Relaxed structures from a DFT study of an O vacancy near the interface of SiO2 on the polar faces of GaN

They can include metastable forms and reference structures, such as a clean host or a free molecule. Learned potentials proposed many of the starting structures, and made any amorphous part.

A periodic cell (Ga79H6N75O72Si33, charge +2), relaxed in r2SCAN:
265
Lattice="11.4786 0 0 -0.4415 11.4701 0 0.483 -0.349 25.1699" pbc="T T T"
N 2.243 8.98 0.408
N 3.07 5.818 0.479
N 8.425 7.32 0.496
N 5.365 8.094 0.637
N 4.571 11.203 0.575
N 9.313 4.27 0.692
N 6.181 4.979 0.673
N 0.035 6.582 0.662
N 1.867 0.572 0.817
N 0.941 3.557 0.82
N 10.681 9.665 0.819
N 7.692 10.405 0.759
N 10.274 1.27 0.895
N 7.165 2.003 0.871
N 4.069 2.82 0.932
Ga 7.951 5.53 1.247
Ga 1.806 7.168 1.196
Ga 4.037 9.443 1.194
Ga 3.696 0.977 1.344
Ga 11.061 4.825 1.343
Ga 4.902 6.281 1.28
Ga 10.202 7.854 1.285
Ga 7.15 8.631 1.327
Ga 0.983 10.216 1.341
Ga 6.746 0.187 1.36
Ga 8.935 2.51 1.437
Ga 2.703 4.084 1.364
Ga 0.521 1.79 1.501
Ga 5.846 3.27 1.483
Ga 9.404 10.971 1.478
N 8.018 5.573 3.229
N 4.928 6.321 3.229
N 1.862 7.118 3.176
N 10.22 7.853 3.244
N 4.06 9.389 3.185
N 6.732 0.187 3.315
N 3.659 0.964 3.309
N 2.732 4.062 3.306
N 11.111 4.804 3.295
N 7.155 8.605 3.263
N 0.994 10.15 3.279
N 0.558 1.751 3.41
N 8.924 2.51 3.378
N 5.845 3.266 3.394
N 9.382 10.915 3.398
Ga 6.271 5.07 3.95
Ga 3.175 5.845 3.92
Ga 0.095 6.595 3.894
Ga 8.474 7.328 3.935
Ga 5.372 8.107 3.894
Ga 2.322 8.877 3.907
Ga 4.524 11.147 3.944
Ga 1.896 0.457 3.962
Ga 10.26 1.24 4.016
Ga 7.161 1.972 3.995
Ga 4.061 2.761 3.968
Ga 0.973 3.553 3.98
Ga 9.34 4.312 3.953
Ga 10.711 9.619 3.951
Ga 7.605 10.384 3.97
N 1.894 0.436 5.905
N 7.162 1.968 5.931
N 4.077 2.749 5.918
N 0.993 3.519 5.916
N 9.36 4.294 5.904
N 6.285 5.056 5.9
N 3.212 5.824 5.868
N 0.12 6.579 5.861
N 8.495 7.325 5.894
N 5.407 8.092 5.867
N 2.339 8.863 5.87
N 10.734 9.609 5.9
N 7.619 10.374 5.917
N 4.534 11.136 5.907
N 10.277 1.216 5.955
Ga 3.652 0.952 6.542
Ga 8.929 2.496 6.538
Ga 2.761 4.047 6.535
Ga 11.138 4.791 6.52
Ga 1.89 7.083 6.524
Ga 10.264 7.835 6.54
Ga 1.02 10.129 6.548
Ga 9.399 10.878 6.536
Ga 6.742 0.183 6.565
Ga 0.586 1.718 6.552
Ga 5.853 3.268 6.555
Ga 8.037 5.551 6.581
Ga 4.97 6.317 6.569
Ga 7.168 8.593 6.553
Ga 4.098 9.355 6.562
N 6.765 0.175 8.521
N 3.663 0.945 8.497
N 0.621 1.687 8.516
N 8.933 2.469 8.47
N 5.869 3.26 8.511
N 2.771 4.046 8.47
N 11.152 4.759 8.464
N 8.042 5.524 8.547
N 4.998 6.295 8.541
N 1.916 7.064 8.47
N 10.272 7.827 8.51
N 7.19 8.583 8.519
N 4.12 9.34 8.542
N 1.046 10.123 8.518
N 9.429 10.859 8.482
Ga 10.279 1.205 9.04
Ga 4.082 2.76 9.09
Ga 1.024 3.506 9.1
Ga 9.389 4.233 9.131
Ga 0.156 6.536 9.07
Ga 10.769 9.615 9.141
Ga 4.55 11.16 9.126
Ga 1.946 0.409 9.199
Ga 7.179 1.974 9.161
Ga 3.23 5.798 9.203
Ga 8.494 7.3 9.164
Ga 5.455 8.053 9.205
Ga 2.333 8.821 9.17
Ga 7.669 10.368 9.151
Ga 6.285 5.011 9.265
N 10.306 1.193 10.95
N 4.054 2.771 10.985
N 0.167 6.527 10.998
N 7.165 1.957 11.131
N 1.015 3.467 11.059
N 9.402 4.174 11.052
N 3.244 5.785 11.134
N 2.365 8.812 11.129
N 10.84 9.567 11.142
N 7.74 10.372 11.088
N 4.542 11.166 11.098
N 8.513 7.276 11.17
N 5.484 8.06 11.23
N 1.98 0.401 11.331
N 6.28 4.975 11.305
Ga 10.319 7.775 11.425
Ga 0.569 1.671 11.47
Ga 4.131 9.359 11.482
Ga 11.165 4.748 11.628
Ga 6.806 0.15 11.707
Ga 8.973 2.403 11.743
Ga 9.525 10.894 11.68
Ga 3.793 1.068 11.807
Ga 5.768 3.13 11.772
Ga 2.762 4.009 11.812
Ga 8.114 5.433 11.808
Ga 1.901 7.005 11.86
Ga 7.265 8.628 11.863
Ga 4.945 6.275 11.991
Ga 1.098 10.038 12.007
O 10.726 -0.163 13.304
O 4.804 1.98 13.324
H 2.715 3.849 13.332
O 11.238 5.038 13.401
H 1.756 6.926 13.371
O 6.098 11.201 13.424
O 8.993 1.839 13.474
O 8.544 5.176 13.536
O 7.457 8.914 13.651
O 4.889 6.326 13.828
O 1.48 9.586 13.757
Si 9.778 0.697 14.312
Si 9.945 5.125 14.329
Si 6.967 10.268 14.397
Si 4.969 2.253 14.956
O 6.22 3.329 14.985
O 8.268 11.097 14.968
O 3.251 7.933 15.113
Si 2.317 9.246 15.087
Si 4.059 6.521 15.204
O 2.921 5.353 15.332
O 9.996 6.462 15.292
O 3.317 10.504 15.322
O 10.731 1.382 15.438
O 9.986 3.895 15.374
O 3.619 2.865 15.635
O 5.967 9.969 15.645
O 1.041 3.314 15.813
O 5.364 0.958 15.857
Si 10.986 2.853 16.072
Si 2.506 3.976 16.073
O 7.705 5.432 16.118
Si 4.686 10.839 16.122
O 10.477 10.158 16.207
Si 7.013 3.931 16.27
Si 8.876 6.542 16.438
O 1.339 9.103 16.433
O 5.006 6.524 16.59
O 8.534 8.16 16.563
O 7.992 2.785 16.872
Si 9.207 9.534 17.01
Si 0.245 9.93 17.233
O 5.864 4.183 17.389
O 10.509 2.773 17.645
O 2.406 4.424 17.634
O 8.175 10.563 17.621
O 4.47 10.409 17.671
Si 5.561 5.691 17.9
O 9.421 6.171 17.927
Si 8.966 2.702 18.172
O 0.936 11.011 18.198
O 10.444 9.258 18.36
O 6.931 6.135 18.75
O 8.727 1.318 19.003
Si 3.192 4.445 19.026
O 4.38 5.548 19.003
Si 8.282 -0.231 19.062
O 8.571 3.963 19.128
Si 8.448 5.579 19.091
O 3.702 2.929 19.175
Si 4.789 10.632 19.233
O 6.325 11.025 19.445
O 4.394 0.45 19.665
Si 1.105 11.132 19.84
Si 10.127 9.677 20.029
O 4.403 9.313 20.127
O 8.655 10.278 20.103
Si 3.583 1.711 20.194
O 2.059 1.11 20.299
O 2.248 4.813 20.307
O 1.929 9.859 20.383
O 11.097 10.883 20.417
O 9.088 6.1 20.505
O 2.63 7.344 20.806
O 10.362 8.35 20.875
Si 3.092 8.902 20.985
Si 1.906 6.003 21.315
O 0.273 6.175 21.391
Si 10.245 6.816 21.36
O 4.141 2.303 21.583
O 5.343 0.104 22.361
O 3.234 9.055 22.592
Si 4.874 1.563 22.811
O 2.33 5.556 22.93
O 9.836 6.74 22.96
O 4.842 4.518 23.355
O 5.844 9.058 23.357
O 1.025 7.833 23.528
O 6.069 2.328 23.596
O 9.71 2.275 23.608
O 8.361 4.493 23.585
O 11.139 4.525 23.607
O 7.035 6.669 23.611
O 8.481 8.728 23.613
O 7.815 -0.164 23.736
O 1.088 1.378 23.744
O 4.364 7.012 23.66
Si 2.192 8.89 23.831
O 1.557 10.388 23.781
O 9.945 10.739 23.773
Ga 5.624 10.777 23.79
O 3.655 1.2 23.886
Ga 6.573 4.105 23.912
Si 3.758 5.539 23.863
Ga 0.435 6.133 23.896
Si 8.575 7.162 23.929
Si 5.79 7.664 24.039
Ga 10.835 0.981 24.095
Si 9.755 3.805 24.051
Si 2.278 0.443 24.235
Si 8.47 10.243 24.158
H 7.639 1.629 25.014
H 1.378 3.098 24.972
H 11.104 9.436 24.972
H 4.635 2.475 25.089

A periodic cell (Ga79H6N75O72Si33, charge +1, net moment 1 μB), relaxed in r2SCAN:
265
Lattice="11.4786 0 0 -0.4415 11.4701 0 0.483 -0.349 25.1699" pbc="T T T"
N 2.236 8.728 0.308
N 8.392 7.147 0.497
N 9.339 4.123 0.632
N 0.078 6.436 0.581
N 4.546 11.03 0.557
N 6.206 4.797 0.711
N 3.196 5.65 0.657
N 5.353 7.923 0.651
N 1.826 0.33 0.752
N 0.966 3.386 0.787
N 10.645 9.48 0.771
N 7.665 10.277 0.807
N 10.268 1.118 0.857
N 7.152 1.853 0.868
N 4.05 2.629 0.913
Ga 7.965 5.358 1.243
Ga 1.851 6.965 1.215
Ga 10.185 7.665 1.216
Ga 4.035 9.27 1.179
Ga 3.652 0.79 1.291
Ga 11.077 4.662 1.307
Ga 7.134 8.485 1.321
Ga 0.966 9.98 1.257
Ga 6.707 0.043 1.361
Ga 0.527 1.607 1.441
Ga 8.934 2.364 1.397
Ga 2.72 3.909 1.393
Ga 4.963 6.118 1.352
Ga 5.822 3.1 1.496
Ga 9.398 10.821 1.462
N 8.008 5.427 3.222
N 1.847 6.971 3.183
N 10.203 7.698 3.19
N 4.036 9.245 3.17
N 0.971 9.989 3.218
N 6.699 0.055 3.314
N 3.62 0.818 3.275
N 8.904 2.376 3.346
N 2.719 3.909 3.319
N 11.101 4.664 3.253
N 4.938 6.185 3.282
N 7.134 8.471 3.259
N 0.539 1.605 3.361
N 5.813 3.123 3.405
N 9.365 10.778 3.378
Ga 1.862 0.302 3.926
Ga 9.328 4.176 3.932
Ga 3.168 5.696 3.92
Ga 0.071 6.455 3.875
Ga 8.455 7.192 3.912
Ga 5.359 7.979 3.904
Ga 2.296 8.742 3.891
Ga 10.689 9.47 3.906
Ga 4.487 11.015 3.926
Ga 10.24 1.106 3.987
Ga 7.141 1.838 3.985
Ga 4.03 2.606 3.972
Ga 0.953 3.405 3.953
Ga 6.265 4.925 3.964
Ga 7.582 10.254 3.954
N 0.08 6.462 5.838
N 2.302 8.759 5.847
N 1.844 0.317 5.879
N 10.232 1.105 5.928
N 7.122 1.861 5.918
N 4.026 2.631 5.92
N 0.95 3.405 5.883
N 9.324 4.189 5.879
N 6.254 4.941 5.906
N 3.182 5.697 5.862
N 8.456 7.217 5.869
N 5.375 7.985 5.869
N 10.694 9.492 5.855
N 7.583 10.265 5.903
N 4.494 11.03 5.89
Ga 6.704 0.076 6.55
Ga 3.602 0.835 6.534
Ga 0.539 1.616 6.527
Ga 8.887 2.397 6.517
Ga 5.804 3.159 6.548
Ga 2.702 3.93 6.542
Ga 11.101 4.671 6.507
Ga 1.862 6.971 6.48
Ga 10.22 7.73 6.514
Ga 4.063 9.25 6.543
Ga 0.963 10.012 6.532
Ga 9.367 10.76 6.518
Ga 8.003 5.451 6.577
Ga 4.934 6.209 6.566
Ga 7.138 8.486 6.552
N 8.866 2.411 8.444
N 11.096 4.663 8.447
N 1.89 6.981 8.404
N 6.716 0.097 8.508
N 3.596 0.851 8.491
N 0.544 1.623 8.476
N 5.789 3.184 8.497
N 2.677 3.951 8.488
N 7.981 5.462 8.538
N 4.942 6.218 8.533
N 10.215 7.743 8.469
N 7.15 8.505 8.516
N 4.083 9.259 8.514
N 0.963 10.025 8.501
N 9.389 10.757 8.466
Ga 10.21 1.125 8.993
Ga 0.118 6.467 8.979
Ga 7.11 1.914 9.137
Ga 4.007 2.68 9.083
Ga 9.325 4.18 9.116
Ga 2.29 8.737 9.105
Ga 7.627 10.293 9.143
Ga 4.502 11.07 9.098
Ga 1.833 0.339 9.156
Ga 0.929 3.405 9.171
Ga 3.17 5.714 9.188
Ga 8.463 7.233 9.197
Ga 5.416 7.976 9.201
Ga 10.699 9.49 9.184
Ga 6.221 4.934 9.261
N 0.193 6.481 10.842
N 10.169 1.146 10.868
N 3.948 2.701 10.99
N 2.326 8.75 11.043
N 7.071 1.946 11.086
N 9.312 4.19 11.05
N 3.188 5.71 11.122
N 7.693 10.339 11.086
N 4.49 11.098 11.104
N 1.838 0.353 11.173
N 0.86 3.385 11.187
N 8.468 7.242 11.179
N 5.449 8.021 11.226
N 6.182 4.924 11.277
N 10.749 9.452 11.252
Ga 4.069 9.285 11.483
Ga 3.623 0.949 11.578
Ga 8.877 2.4 11.647
Ga 11.068 4.801 11.585
Ga 6.759 0.14 11.668
Ga 0.376 1.542 11.692
Ga 10.316 7.549 11.661
Ga 9.495 10.881 11.657
Ga 5.67 3.099 11.837
Ga 2.664 3.946 11.843
Ga 7.985 5.421 11.808
Ga 1.853 6.962 11.777
Ga 7.238 8.605 11.892
Ga 1.068 10.002 11.867
Ga 4.882 6.239 11.978
O 10.644 6.018 13.036
O 11.053 0.419 13.157
H 1.658 7.008 13.293
O 6.724 -0.007 13.435
O 9.07 2.139 13.428
O 4.866 2.371 13.395
H 2.586 3.912 13.376
O 8.212 5.342 13.603
O 1.685 9.949 13.567
O 7.423 9.046 13.663
O 4.802 6.425 13.8
Si 9.934 1.049 14.234
Si 9.644 5.615 14.268
Si 7.159 10.49 14.369
O 8.609 11.222 14.67
O 3.283 8.242 14.885
Si 2.545 9.675 14.893
O 3.711 10.812 14.922
Si 4.981 2.7 14.991
O 6.109 3.881 15.028
O 10.206 4.335 15.056
Si 3.995 6.811 15.15
O 9.731 6.911 15.245
O 2.834 5.695 15.437
O 10.696 1.786 15.462
O 3.621 3.22 15.748
O 6.253 10.434 15.719
O 5.489 1.399 15.816
O 1.061 3.648 15.916
Si 5.318 -0.208 15.961
Si 10.969 3.296 16.024
O 7.514 6.005 16.127
Si 2.506 4.317 16.223
O 1.651 9.785 16.242
Si 6.867 4.502 16.299
O 4.895 6.959 16.543
Si 8.707 7.092 16.47
O 8.479 8.694 16.66
O 10.628 10.336 16.682
O 7.946 3.415 16.809
Si 0.67 10.88 16.931
Si 9.284 9.872 17.448
O 5.735 4.672 17.46
O 4.39 10.889 17.461
O 10.397 3.381 17.555
O 8.287 11.117 17.717
O 2.389 4.746 17.798
Si 5.405 6.201 17.904
O 9.293 6.608 17.905
Si 8.87 3.302 18.139
O 1.058 10.998 18.525
O 6.765 6.696 18.693
O 9.802 9.392 18.923
Si 5.077 -0.193 19.002
O 8.615 1.937 18.959
O 4.23 6.17 19.02
Si 8.19 0.38 19.063
O 8.437 4.517 19.139
Si 8.263 6.13 19.067
O 6.611 0.209 19.227
Si 3.038 5.095 19.236
O 4.197 1.116 19.339
O 3.561 3.684 19.773
O 4.202 9.98 19.913
Si 1.399 0.115 20.033
O 1.803 1.687 20.137
Si 3.369 2.169 20.235
Si 9.746 10.188 20.339
O 2.082 5.747 20.416
O 2.115 8.351 20.396
O 8.421 11.113 20.352
O 8.694 6.76 20.487
O 11.407 -0.243 20.587
O 11.332 6.927 20.906
Si 3.022 9.605 20.935
O 2.021 10.864 21.037
Si 1.439 7.07 21.068
Si 9.857 7.384 21.391
O 9.78 8.995 21.438
O 3.969 2.2 21.729
O 5.415 -0.004 22.246
O 3.411 9.085 22.444
Si 4.815 1.373 22.793
O 9.693 6.746 22.901
O 1.516 7.347 22.852
O 11.024 4.442 23.413
O 4.954 4.472 23.416
O 5.735 8.886 23.4
O 2.334 4.881 23.52
O 1.086 1.025 23.633
O 5.962 2.148 23.647
O 9.724 2.122 23.572
O 8.324 4.322 23.557
O 6.946 6.492 23.627
Si 2.432 8.598 23.648
O 4.204 6.868 23.727
O 8.276 8.586 23.747
Ga 5.581 10.633 23.732
O 7.76 -0.293 23.779
O 1.525 9.969 23.77
O 9.878 10.56 23.807
O 3.672 0.779 23.865
Ga 6.583 3.913 23.943
Ga 0.749 5.671 23.871
Si 8.482 7.011 23.943
Si 9.738 3.664 23.98
Si 3.776 5.298 24.043
Ga 10.82 0.804 24.053
Si 5.701 7.478 24.053
Si 2.25 0.08 24.155
Si 8.4 10.105 24.212
H 1.477 2.97 24.935
H 11.047 9.293 24.931
H 7.6 1.466 25.012
H 4.658 2.312 25.07

A periodic cell (Ga79H6N75O72Si33), relaxed in r2SCAN:
265
Lattice="11.4786 0 0 -0.4415 11.4701 0 0.483 -0.349 25.1699" pbc="T T T"
N 2.235 8.729 0.295
N 8.394 7.148 0.489
N 4.548 11.03 0.549
N 9.339 4.123 0.625
N 3.198 5.649 0.649
N 0.078 6.436 0.574
N 5.354 7.924 0.643
N 1.826 0.33 0.746
N 6.207 4.797 0.704
N 0.966 3.386 0.782
N 10.646 9.481 0.766
N 7.666 10.278 0.8
N 10.269 1.119 0.851
N 7.153 1.853 0.862
N 4.051 2.629 0.907
Ga 7.966 5.359 1.241
Ga 1.852 6.967 1.21
Ga 10.187 7.665 1.214
Ga 4.034 9.27 1.176
Ga 3.653 0.788 1.289
Ga 11.077 4.663 1.305
Ga 4.963 6.119 1.349
Ga 7.135 8.486 1.318
Ga 0.968 9.98 1.256
Ga 6.707 0.043 1.36
Ga 0.528 1.607 1.439
Ga 8.934 2.365 1.396
Ga 2.721 3.909 1.39
Ga 5.823 3.1 1.494
Ga 9.399 10.822 1.459
N 11.101 4.663 3.249
N 8.008 5.427 3.217
N 1.847 6.97 3.176
N 10.202 7.698 3.186
N 4.036 9.245 3.164
N 0.971 9.989 3.215
N 6.699 0.055 3.31
N 3.621 0.818 3.27
N 8.904 2.376 3.341
N 2.719 3.909 3.315
N 4.938 6.184 3.276
N 7.134 8.471 3.253
N 0.539 1.606 3.358
N 5.814 3.123 3.4
N 9.364 10.778 3.373
Ga 1.862 0.302 3.927
Ga 9.328 4.176 3.933
Ga 3.168 5.696 3.92
Ga 0.071 6.455 3.874
Ga 8.455 7.192 3.911
Ga 5.358 7.979 3.904
Ga 2.296 8.741 3.889
Ga 10.689 9.47 3.907
Ga 4.487 11.014 3.926
Ga 10.24 1.106 3.987
Ga 7.141 1.838 3.986
Ga 4.03 2.605 3.972
Ga 0.954 3.405 3.953
Ga 6.265 4.925 3.964
Ga 7.582 10.253 3.955
N 0.079 6.461 5.836
N 2.302 8.758 5.843
N 1.844 0.317 5.877
N 10.231 1.105 5.926
N 7.121 1.86 5.917
N 4.026 2.63 5.918
N 0.95 3.404 5.881
N 9.324 4.187 5.877
N 6.254 4.941 5.905
N 3.182 5.695 5.861
N 8.456 7.216 5.867
N 5.375 7.984 5.866
N 10.693 9.492 5.853
N 7.582 10.264 5.901
N 4.493 11.029 5.886
Ga 3.601 0.833 6.538
Ga 0.539 1.615 6.53
Ga 8.887 2.396 6.521
Ga 2.703 3.928 6.545
Ga 11.101 4.67 6.509
Ga 1.861 6.971 6.482
Ga 10.22 7.729 6.517
Ga 4.063 9.249 6.546
Ga 0.963 10.011 6.534
Ga 9.366 10.76 6.521
Ga 6.702 0.075 6.553
Ga 5.802 3.158 6.552
Ga 8.003 5.45 6.579
Ga 4.934 6.209 6.57
Ga 7.137 8.486 6.556
N 8.865 2.41 8.446
N 11.095 4.662 8.448
N 1.889 6.98 8.405
N 6.712 0.096 8.509
N 3.594 0.849 8.491
N 0.542 1.622 8.476
N 5.786 3.183 8.499
N 2.677 3.948 8.489
N 7.98 5.462 8.539
N 4.941 6.219 8.534
N 10.212 7.743 8.47
N 7.147 8.504 8.518
N 4.082 9.259 8.512
N 0.963 10.023 8.5
N 9.386 10.758 8.467
Ga 10.21 1.123 9.001
Ga 0.116 6.468 8.983
Ga 7.108 1.912 9.14
Ga 4.004 2.673 9.092
Ga 9.323 4.179 9.119
Ga 2.292 8.737 9.111
Ga 7.624 10.292 9.148
Ga 4.498 11.066 9.111
Ga 1.832 0.337 9.164
Ga 0.928 3.404 9.176
Ga 3.169 5.713 9.189
Ga 8.46 7.234 9.201
Ga 5.41 7.98 9.213
Ga 10.699 9.491 9.19
Ga 6.219 4.935 9.264
N 0.187 6.479 10.845
N 10.17 1.146 10.875
N 3.943 2.695 10.998
N 2.324 8.747 11.045
N 7.069 1.945 11.088
N 9.309 4.189 11.054
N 3.189 5.708 11.12
N 7.69 10.338 11.09
N 4.486 11.096 11.11
N 1.832 0.35 11.175
N 0.859 3.384 11.19
N 8.465 7.241 11.185
N 5.443 8.021 11.236
N 6.18 4.922 11.279
N 10.745 9.452 11.255
Ga 4.061 9.287 11.541
Ga 3.616 0.944 11.618
Ga 11.066 4.798 11.59
Ga 6.752 0.137 11.669
Ga 0.378 1.54 11.708
Ga 8.875 2.397 11.651
Ga 10.314 7.552 11.667
Ga 9.492 10.88 11.669
Ga 5.666 3.097 11.837
Ga 2.663 3.946 11.845
Ga 7.982 5.42 11.809
Ga 1.852 6.961 11.776
Ga 7.232 8.605 11.897
Ga 1.066 10 11.868
Ga 4.88 6.238 11.979
O 10.647 6.007 13.044
O 11.044 0.417 13.169
H 1.661 6.987 13.292
O 6.725 0.006 13.438
O 9.065 2.142 13.434
O 4.864 2.382 13.402
H 2.584 3.94 13.378
O 8.208 5.345 13.607
O 1.68 9.937 13.566
O 7.411 9.052 13.669
O 4.803 6.398 13.808
Si 9.927 1.051 14.243
Si 9.641 5.616 14.273
Si 7.152 10.498 14.373
O 8.6 11.226 14.683
O 3.304 8.247 14.861
Si 2.537 9.672 14.897
O 3.704 10.814 14.918
Si 4.976 2.707 14.998
O 6.111 3.883 15.038
O 10.19 4.345 15.081
Si 3.994 6.813 15.147
O 9.726 6.92 15.24
O 2.822 5.711 15.45
O 10.673 1.798 15.474
O 6.244 10.443 15.723
O 5.476 1.404 15.825
O 3.621 3.24 15.754
O 1.051 3.664 15.916
Si 5.304 -0.204 15.959
Si 10.962 3.299 16.035
O 7.512 6.015 16.134
Si 2.497 4.326 16.224
O 1.655 9.749 16.248
Si 6.87 4.509 16.303
O 4.893 6.962 16.544
Si 8.708 7.105 16.469
O 8.487 8.704 16.664
O 10.654 10.335 16.67
O 7.947 3.423 16.819
Si 0.707 10.944 16.881
Si 9.317 9.884 17.435
O 5.739 4.678 17.468
O 4.386 10.887 17.461
O 10.398 3.389 17.571
O 8.316 11.13 17.712
O 2.382 4.748 17.803
Si 5.404 6.207 17.904
O 9.292 6.612 17.904
Si 8.87 3.308 18.148
O 1.071 10.965 18.518
O 6.762 6.704 18.697
O 9.81 9.394 18.919
Si 5.085 -0.198 18.997
O 8.606 1.944 18.967
O 4.23 6.173 19.022
Si 8.202 0.379 19.056
O 8.435 4.526 19.148
Si 8.261 6.139 19.066
O 6.625 0.19 19.216
Si 3.039 5.096 19.235
O 4.225 1.122 19.344
O 3.568 3.687 19.773
O 4.208 9.978 19.913
Si 1.409 0.106 20.006
O 1.815 1.682 20.116
Si 3.375 2.167 20.227
Si 9.76 10.194 20.33
O 2.084 5.748 20.418
O 2.116 8.352 20.393
O 8.432 11.117 20.35
O 8.693 6.772 20.485
O 11.417 -0.234 20.581
O 11.333 6.925 20.898
Si 3.021 9.609 20.93
O 2.027 10.87 21.034
Si 1.44 7.072 21.064
Si 9.861 7.392 21.385
O 9.793 9.002 21.434
O 3.965 2.199 21.727
O 5.418 -0.005 22.242
O 3.409 9.087 22.44
Si 4.815 1.372 22.787
O 1.513 7.35 22.844
O 9.696 6.749 22.894
O 11.025 4.441 23.404
O 4.955 4.469 23.407
O 5.74 8.886 23.39
O 8.324 4.319 23.546
O 2.337 4.884 23.511
O 1.087 1.032 23.63
O 5.963 2.147 23.64
O 9.726 2.122 23.563
O 6.951 6.495 23.619
Si 2.425 8.605 23.641
O 4.211 6.865 23.717
O 8.281 8.589 23.738
Ga 5.582 10.632 23.729
O 7.762 -0.293 23.77
O 1.518 9.975 23.759
O 9.881 10.563 23.801
O 3.673 0.778 23.859
Ga 6.583 3.911 23.941
Ga 0.75 5.67 23.866
Si 8.486 7.015 23.937
Ga 10.822 0.806 24.049
Si 9.738 3.664 23.974
Si 3.779 5.298 24.036
Si 5.704 7.479 24.047
Si 2.249 0.082 24.15
Si 8.403 10.108 24.207
H 1.476 2.968 24.93
H 11.051 9.293 24.926
H 7.6 1.465 25.007
H 4.658 2.311 25.065
